Relaxed point defects in GaMgP12ON21 (P21/m)

Each is one defect in a periodic cell, named by the atoms that it adds and removes. Nearby atoms may have rearranged, and its site needn't be the most stable one. Unless it was free, the lattice is the bulk crystal's, which may come from another functional.

One interstitial H atom (Ga4HMg4N84O4P48, charge +1), loosely relaxed in r2SCAN+rVV10:
145
Lattice="4.9468 -8.1654 -0.0241 4.9468 8.1654 -0.0241 2.2016 0 18.0264" pbc="T T T"
Ga 6.202 -2.041 -0.005
Ga 3.791 -6.122 0.067
Ga 3.791 2.04 0.067
N 5.359 -3.506 1.173
N 5.359 -0.576 1.174
N 2.892 0.576 1.198
N 7.839 0.578 1.177
N 2.892 3.505 1.202
N 7.839 3.507 1.174
N 5.356 4.666 1.18
N 5.356 7.583 1.18
N 5.597 -6.126 1.364
N 3.126 -2.041 1.396
N 8.067 -2.041 1.368
N 5.597 2.044 1.365
P 6.317 -4.71 1.775
P 3.844 -3.446 1.799
P 3.844 -0.636 1.799
P 8.788 -0.634 1.779
P 1.371 0.622 1.798
P 6.318 0.627 1.775
P 6.317 3.461 1.774
P 3.841 4.717 1.803
N 6.52 -4.416 3.357
N 4.055 -3.741 3.388
N 4.055 -0.341 3.388
N 9 -0.342 3.366
N 1.575 0.332 3.382
N 6.521 0.334 3.358
N 6.521 3.752 3.357
N 4.053 4.426 3.39
O 5.65 -2.041 4.175
O 5.647 6.125 4.176
P 5.562 -3.604 4.427
P 5.563 -0.478 4.427
P 5.562 4.562 4.429
P 5.563 7.687 4.429
P 3.091 0.501 4.486
P 8.037 0.504 4.463
N 3.135 2.041 4.514
N 8.082 2.043 4.49
P 3.091 3.58 4.487
P 8.038 3.583 4.462
N 6.993 -3.717 5.439
N 6.993 -0.365 5.438
N 6.994 4.451 5.44
N 4.523 -4.262 5.492
N 2.047 -0.367 5.463
N 4.524 0.179 5.493
N 9.471 0.181 5.469
N 4.524 3.902 5.493
P 4.715 -4.691 7.11
P 7.183 -3.453 7.103
P 2.236 -0.63 7.13
P 7.183 -0.629 7.103
P 4.715 0.609 7.11
P 9.662 0.61 7.086
P 4.715 3.474 7.111
P 7.183 4.714 7.106
N 5.396 -6.123 7.375
N 7.875 -2.041 7.448
N 5.396 2.041 7.374
N 2.926 -2.041 7.481
N 8.155 0.546 7.638
N 8.155 3.537 7.638
N 5.691 -3.54 7.69
N 5.691 -0.542 7.689
N 3.208 0.547 7.663
N 3.208 3.537 7.662
N 5.69 4.626 7.691
N 5.69 7.623 7.691
Mg 7.268 -6.125 8.925
Mg 9.686 -2.041 8.916
Mg 7.268 2.042 8.925
Mg 4.775 -2.041 8.961
N 6.428 -7.62 10.285
N 6.431 -4.628 10.283
N 3.957 -3.526 10.336
N 8.917 -3.539 10.306
N 3.957 -0.557 10.336
N 8.918 -0.544 10.306
N 6.431 0.545 10.283
N 6.428 3.537 10.285
N 4.244 2.033 10.538
N 9.191 2.049 10.514
N 6.728 -2.041 10.585
N 6.732 6.124 10.712
P 4.934 -4.705 10.847
P 7.408 -3.469 10.845
P 7.408 -0.613 10.844
P 4.934 0.622 10.847
P 9.88 0.637 10.839
P 2.455 -0.596 10.894
P 4.933 3.445 10.863
P 7.401 4.678 10.87
N 5.136 -4.39 12.518
N 7.6 -3.87 12.475
N 7.6 -0.213 12.474
N 2.652 -0.114 12.525
N 5.136 0.306 12.519
N 10.066 0.392 12.515
N 5.118 3.69 12.539
N 7.599 4.197 12.501
H 7.673 6.123 13.255
N 9.073 -2.042 13.432
P 6.562 -4.5 13.545
P 9.041 -3.578 13.484
P 9.041 -0.505 13.484
P 6.562 0.417 13.545
P 6.533 -7.622 13.561
P 4.075 -3.679 13.556
N 3.702 -2.042 13.6
P 4.075 -0.404 13.556
P 6.533 3.539 13.561
O 6.412 -6.062 13.814
O 6.412 1.978 13.814
N 8.035 -4.378 14.587
N 5.56 -3.651 14.586
N 5.56 -0.432 14.585
N 10.54 -0.294 14.602
N 8.035 0.294 14.587
N 3.112 0.437 14.622
N 8.059 3.644 14.598
N 5.593 4.375 14.626
P 8.238 -4.694 16.183
P 5.756 -3.44 16.216
P 5.756 -0.643 16.216
P 10.724 -0.618 16.192
P 8.238 0.611 16.183
P 3.293 0.668 16.234
P 8.239 3.414 16.21
P 5.777 4.701 16.216
N 6.469 -2.041 16.623
N 8.946 2.012 16.592
N 3.999 2.07 16.617
N 6.491 6.124 16.599
N 6.728 -7.576 16.817
N 6.708 -4.661 16.769
N 4.232 -3.514 16.793
N 9.199 -3.49 16.775
N 4.232 -0.569 16.793
N 9.2 -0.593 16.776
N 6.708 0.578 16.769
N 6.728 3.493 16.817
Ga 8.331 6.124 17.977

One interstitial H atom (Ga4HMg4N84O4P48, charge -1), loosely relaxed in r2SCAN+rVV10:
145
Lattice="4.9468 -8.1654 -0.0241 4.9468 8.1654 -0.0241 2.2016 0 18.0264" pbc="T T T"
Ga 6.18 -2.042 -0.004
Ga 3.794 -6.147 0.063
Ga 3.872 2.009 0.127
N 5.363 -3.54 1.144
N 5.349 -0.592 1.226
N 7.827 0.565 1.208
N 2.915 3.488 1.184
N 7.845 3.48 1.173
N 5.367 4.644 1.167
N 5.355 7.565 1.186
N 5.613 -6.151 1.338
N 8.082 -2.055 1.346
N 2.915 0.555 1.261
N 3.133 -2.065 1.379
N 5.602 2.021 1.393
P 6.334 -4.735 1.751
P 3.852 -3.466 1.774
P 8.786 -0.648 1.792
P 1.373 0.601 1.818
P 6.324 3.444 1.777
P 3.851 4.71 1.788
P 3.843 -0.677 1.869
P 6.315 0.591 1.863
N 6.531 -4.469 3.322
N 6.535 3.765 3.349
N 4.058 -3.72 3.369
N 8.982 -0.359 3.379
N 1.558 0.321 3.388
N 6.476 0.302 3.433
N 4.067 4.443 3.38
N 4.003 -0.482 3.488
O 5.969 -2.108 3.691
O 5.654 6.136 4.24
P 5.605 -3.554 4.321
P 7.957 0.474 4.448
N 3.07 2.066 4.42
P 5.583 4.565 4.429
P 5.562 7.712 4.447
P 3.157 0.538 4.538
N 8.071 2.031 4.503
P 3.095 3.595 4.461
P 8.07 3.575 4.458
P 5.503 -0.742 4.572
N 4.573 -4.242 5.439
N 7.02 -3.662 5.406
N 7.02 4.456 5.43
H 4.952 -1.687 5.498
N 7.013 -0.468 5.464
N 2.063 -0.308 5.493
N 9.458 0.19 5.477
N 4.599 0.45 5.471
N 4.548 3.872 5.481
P 4.733 -4.662 7.07
P 7.193 -3.423 7.082
P 2.249 -0.583 7.144
P 7.187 -0.623 7.122
P 9.66 0.63 7.079
P 4.726 0.678 7.101
P 4.731 3.503 7.118
P 7.2 4.75 7.088
N 5.395 -6.099 7.356
N 2.939 -2.004 7.473
N 7.873 -2.028 7.505
N 5.412 2.095 7.472
N 8.153 0.568 7.642
N 3.212 3.558 7.639
N 8.174 3.569 7.61
N 5.699 -3.513 7.663
N 5.683 -0.5 7.684
N 3.221 0.587 7.687
N 5.702 4.678 7.666
N 5.698 7.657 7.706
Mg 7.275 -6.099 8.943
Mg 7.246 2.064 8.917
Mg 4.768 -2.014 8.956
Mg 9.728 -2.017 8.96
N 6.407 -7.604 10.297
N 6.406 -4.609 10.277
N 3.943 -3.518 10.331
N 8.891 -3.524 10.309
N 3.941 -0.538 10.344
N 8.89 -0.535 10.321
N 6.406 0.558 10.297
N 6.406 3.554 10.28
N 4.221 2.052 10.546
N 9.173 2.055 10.512
N 6.706 -2.028 10.621
N 6.704 6.136 10.613
P 4.913 -4.698 10.862
P 7.383 -3.461 10.86
P 2.434 -0.596 10.892
P 7.382 -0.595 10.87
P 4.911 0.64 10.876
P 9.858 0.644 10.852
P 4.914 3.463 10.868
P 7.383 4.703 10.861
N 5.106 -4.437 12.531
N 7.576 -3.901 12.478
N 2.621 -0.175 12.513
N 7.568 -0.172 12.492
N 5.099 0.365 12.545
N 10.044 0.373 12.522
N 5.107 3.729 12.535
N 7.574 4.267 12.481
P 6.536 -4.553 13.548
P 4.063 -3.579 13.517
P 9.008 -3.578 13.494
N 4.01 -2.039 13.493
N 8.961 -2.037 13.461
P 4.054 -0.499 13.524
P 9.001 -0.497 13.5
P 6.535 3.611 13.55
P 6.528 -7.687 13.559
P 6.527 0.477 13.561
O 6.451 -6.12 13.796
O 6.45 2.044 13.79
N 8.034 -4.411 14.583
N 5.569 -3.751 14.616
N 5.562 -0.32 14.634
N 10.508 -0.326 14.603
N 3.079 0.328 14.619
N 8.03 0.332 14.6
N 8.039 3.742 14.583
N 5.57 4.409 14.622
P 8.236 -4.719 16.178
P 5.77 -3.458 16.207
P 5.768 -0.627 16.224
P 10.715 -0.637 16.191
P 3.287 0.633 16.211
P 8.241 0.627 16.194
P 8.241 3.442 16.179
P 5.77 4.694 16.215
N 6.478 -2.044 16.609
N 3.985 2.039 16.577
N 8.949 2.036 16.573
N 6.484 6.114 16.607
N 6.721 -7.596 16.81
N 6.719 -4.673 16.79
N 4.247 -3.51 16.798
N 9.194 -3.51 16.776
N 4.245 -0.575 16.815
N 9.194 -0.585 16.789
N 6.731 0.574 16.82
N 6.731 3.486 16.8
Ga 8.36 6.119 17.981

One interstitial H atom (Ga4HMg4N84O4P48, atomic moments summing to 0.8 μB), loosely relaxed in r2SCAN+rVV10:
145
Lattice="4.9468 -8.1654 -0.0241 4.9468 8.1654 -0.0241 2.2016 0 18.0264" pbc="T T T"
Ga 3.732 -6.148 -0.003
Ga 3.865 2.011 0.101
N 5.394 -3.549 1.17
N 5.362 -0.604 1.216
N 7.833 0.566 1.207
N 2.932 3.487 1.195
N 7.854 3.469 1.166
N 5.378 4.647 1.159
N 5.377 7.558 1.209
N 5.632 -6.16 1.345
N 8.095 -2.048 1.348
N 2.928 0.543 1.263
N 3.155 -2.087 1.376
N 5.612 2.019 1.389
P 6.353 -4.758 1.751
P 3.87 -3.487 1.771
P 3.857 -0.699 1.843
P 8.797 -0.642 1.789
P 1.389 0.603 1.809
P 6.319 0.588 1.844
P 6.332 3.444 1.765
P 3.866 4.719 1.775
N 6.539 3.773 3.342
N 6.553 -4.546 3.361
N 4.079 -3.762 3.364
N 8.99 -0.34 3.38
N 6.469 0.291 3.422
N 1.571 0.361 3.419
N 4.071 4.469 3.377
N 4.003 -0.504 3.47
O 5.959 -2.142 3.735
O 5.65 6.146 4.239
P 5.601 -3.593 4.334
N 3.204 2.049 4.345
P 5.589 4.571 4.419
P 5.501 -0.717 4.536
P 3.092 0.472 4.486
P 7.952 0.482 4.454
N 8.057 2.034 4.512
P 3.109 3.638 4.457
P 8.061 3.576 4.457
P 5.532 7.716 4.456
N 7.013 -3.698 5.423
N 4.541 0.511 5.442
N 7.013 4.463 5.425
N 4.558 -4.231 5.453
H 4.882 -1.575 5.491
N 6.986 -0.446 5.457
N 2.035 -0.304 5.502
N 9.436 0.19 5.488
N 4.543 3.852 5.466
P 4.715 -4.659 7.084
P 7.18 -3.422 7.102
P 7.16 -0.611 7.117
P 9.637 0.634 7.093
P 4.695 0.7 7.112
P 4.719 3.512 7.123
P 7.188 4.756 7.087
P 2.226 -0.579 7.163
N 5.374 -6.097 7.354
N 2.922 -1.997 7.47
N 7.848 -2.017 7.493
N 5.399 2.102 7.456
N 8.126 0.574 7.646
N 3.206 3.563 7.648
N 8.155 3.576 7.615
N 5.685 -3.511 7.672
N 5.643 -0.494 7.656
N 3.196 0.598 7.69
N 5.682 4.692 7.652
N 5.676 7.66 7.714
Mg 7.3 -6.095 8.995
Mg 4.786 -2.013 8.994
Mg 9.745 -2.014 8.998
Mg 7.287 2.068 8.967
N 6.405 -7.602 10.302
N 6.405 -4.609 10.281
N 3.941 -3.519 10.335
N 8.889 -3.524 10.312
N 3.938 -0.536 10.345
N 8.887 -0.532 10.324
N 6.404 0.556 10.293
N 6.404 3.557 10.279
N 4.221 2.052 10.543
N 9.167 2.056 10.507
N 6.701 -2.028 10.615
N 6.699 6.138 10.61
P 4.912 -4.698 10.867
P 7.381 -3.46 10.865
P 2.431 -0.595 10.896
P 7.379 -0.596 10.872
P 4.911 0.639 10.879
P 9.857 0.646 10.856
P 4.913 3.465 10.871
P 7.38 4.705 10.864
N 5.106 -4.441 12.534
N 7.576 -3.899 12.482
N 2.622 -0.178 12.516
N 7.569 -0.174 12.492
N 5.1 0.367 12.547
N 10.044 0.377 12.524
N 5.107 3.725 12.537
N 7.575 4.268 12.482
P 6.538 -4.555 13.549
P 4.064 -3.58 13.518
P 9.01 -3.578 13.493
N 4.017 -2.04 13.494
N 8.97 -2.038 13.458
P 4.055 -0.5 13.524
P 9.004 -0.498 13.498
P 6.538 3.608 13.549
P 6.531 -7.686 13.559
P 6.53 0.477 13.561
O 6.456 -6.12 13.8
O 6.454 2.043 13.794
N 8.041 -4.414 14.586
N 5.575 -3.751 14.617
N 5.568 -0.321 14.635
N 10.515 -0.328 14.604
N 3.086 0.329 14.621
N 8.037 0.332 14.601
N 8.046 3.737 14.584
N 5.578 4.409 14.622
P 8.247 -4.722 16.178
P 5.78 -3.458 16.205
P 5.778 -0.628 16.221
P 10.724 -0.64 16.188
P 3.299 0.633 16.211
P 8.251 0.621 16.192
P 8.253 3.439 16.176
P 5.78 4.688 16.211
N 6.492 -2.045 16.611
N 4.003 2.037 16.588
N 8.969 2.031 16.581
N 6.498 6.109 16.61
N 6.732 -7.602 16.814
N 6.729 -4.672 16.794
N 4.257 -3.513 16.797
N 9.206 -3.514 16.779
N 4.255 -0.577 16.816
N 9.205 -0.59 16.789
N 6.742 0.573 16.822
N 6.742 3.481 16.8
Ga 8.328 6.115 17.934
Ga 8.371 -2.051 17.991
